Relaxed structures from a DFT study of the gas-phase ligand exchange IrCp(CO)2 + Al(CH3)3 → Ir(CH3)(CO)2 + Al(CH3)2Cp

They can include metastable forms and fragments. Learned potentials proposed many of the starting structures.

A free molecule (3 C, 3 H, 1 Ir and 2 O atoms, singlet), relaxed in ωB97X-D3(BJ):
9
pbc="F F F"
Ir -0.008 0.521 0.269
C -0.821 -0.329 -1.423
H -0.106 -0.64 -2.202
H -1.536 -1.152 -1.257
H -1.403 0.531 -1.837
C 0.591 1.592 1.756
O 0.938 2.238 2.631
C 0.888 -0.916 0.852
O 1.456 -1.846 1.212

The reactants' complex (1 Al, 10 C, 14 H, 1 Ir and 2 O atoms, singlet), relaxed in ωB97X-D3(BJ):
28
pbc="F F F"
Ir -0.234 1.314 0.054
C -0.103 2.482 2.03
H -0.837 3.226 2.334
C -0.19 1.058 2.271
H -0.982 0.549 2.818
C 0.985 0.439 1.749
H 1.235 -0.617 1.803
C 1.738 1.454 1.087
H 2.684 1.302 0.568
C 1.082 2.725 1.303
H 1.431 3.692 0.942
C -2.04 1.069 -0.371
O -3.153 0.933 -0.588
C 0.209 1.526 -1.751
O 0.517 1.679 -2.84
Al -0.182 -1.298 -0.73
C 1.767 -1.576 -0.96
H 2.204 -0.851 -1.67
H 2.367 -1.526 -0.034
H 1.948 -2.577 -1.394
C -1.206 -1.392 -2.42
H -2.27 -1.112 -2.324
H -0.779 -0.798 -3.245
H -1.196 -2.444 -2.763
C -1.093 -2.164 0.804
H -2.09 -1.724 0.991
H -1.268 -3.231 0.573
H -0.542 -2.139 1.761

The products' complex (1 Al, 10 C, 14 H, 1 Ir and 2 O atoms, singlet), relaxed in ωB97X-D3(BJ):
28
pbc="F F F"
Ir 0.726 0.876 -1.298
C -0.77 1.284 1.158
H -1.696 1.729 0.789
C -0.668 0.344 2.17
H -1.505 -0.176 2.644
C 0.726 0.199 2.519
H 1.116 -0.488 3.271
C 1.463 1.039 1.725
H 2.548 1.151 1.755
C 0.596 1.71 0.763
H 0.767 2.777 0.557
C -0.719 2.048 -1.808
O -1.553 2.755 -2.136
C 0.79 -0.036 -2.939
O 0.819 -0.646 -3.904
Al -0.903 -0.591 -0.212
C 2.423 -0.257 -0.777
H 2.741 -1.011 -1.513
H 3.244 0.484 -0.691
H 2.341 -0.757 0.197
C -2.758 -0.5 -0.839
H -3.117 0.511 -1.089
H -2.884 -1.123 -1.743
H -3.442 -0.915 -0.077
C -0.175 -2.328 0.302
H -0.919 -2.909 0.874
H 0.068 -2.912 -0.604
H 0.742 -2.26 0.905
